Relaxed surfaces of Sc2TeS2 (Immm)

Miller indices refer to the conventional cell with roughly a = 3.9 Å, b = 5.1 Å, c = 12.7 Å. A slab's termination, or an adsorbate's site, needn't be the most stable one. Unless it was free, the lattice is the bulk crystal's, which may come from another functional.

A (011) slab (6 S, 6 Sc and 3 Te atoms), relaxed in r2SCAN:
15
Lattice="3.9157 0 0 1.9578 6.8122 0 0 0 27.2024" pbc="T T F"
S 1.958 5.132 7.5
Sc 3.916 3.804 8.306
Te 1.958 1.649 8.621
Sc 1.958 6.542 9.606
S 3.916 5.041 10.414
S 3.916 0.512 12.129
Sc 3.916 5.815 12.863
Te 1.958 3.806 13.601
Sc 3.916 1.796 14.339
S 1.958 0.288 15.074
S 3.916 2.57 16.789
Sc 1.958 1.07 17.596
Te 1.958 5.963 18.581
Sc 3.916 3.807 18.896
S 1.958 2.48 19.703

A (010) slab (12 S, 12 Sc and 6 Te atoms), relaxed in r2SCAN:
30
Lattice="3.9157 0 0 0 12.6372 0 0 0 27.6292" pbc="T T F"
Te 1.958 0 6.902
S 1.958 3.66 7.41
S 1.958 8.977 7.41
Sc 0 2.115 7.612
Sc 0 10.522 7.612
Sc 1.958 4.144 9.895
Sc 1.958 8.493 9.895
S 0 2.424 10.038
Te 0 6.319 9.955
S 0 10.213 10.038
S 1.958 3.807 12.504
S 1.958 8.83 12.504
Te 1.958 0 12.637
Sc 0 2.142 12.604
Sc 0 10.495 12.604
Sc 1.958 4.176 15.025
Te 0 6.319 14.993
Sc 1.958 8.461 15.025
S 0 2.511 15.125
S 0 10.126 15.125
S 1.958 3.894 17.591
S 1.958 8.743 17.591
Te 1.958 0 17.674
Sc 0 2.175 17.734
Sc 0 10.462 17.734
Sc 1.958 4.203 20.017
Sc 1.958 8.434 20.017
S 0 2.659 20.219
S 0 9.979 20.219
Te 0 6.319 20.728

A (103) slab (10 S, 10 Sc and 5 Te atoms), relaxed in r2SCAN:
25
Lattice="5.0917 0 0 -2.5458 8.6269 0 0 0 26.9033" pbc="T T F"
S 0 4.008 7.252
Te 2.546 7.335 7.618
Sc 2.546 4.438 7.821
Sc 0 1.609 7.919
S 2.546 1.841 8
S 0 1.491 10.399
Sc 2.546 7.515 10.504
Sc 2.546 1.705 10.578
Te 2.546 4.619 10.606
S 0 7.789 10.824
S 2.546 7.421 13.138
Sc 0 7.657 13.374
Te 2.546 1.962 13.452
Sc 2.546 4.894 13.529
S 0 5.13 13.765
S 2.546 4.762 16.079
Sc 2.546 2.219 16.325
Te 0 7.932 16.297
Sc 0 5.036 16.399
S 0 2.433 16.505
S 2.546 2.083 18.903
Sc 0 2.315 18.985
Sc 0 8.113 19.083
Te 0 5.216 19.285
S 2.546 8.543 19.651
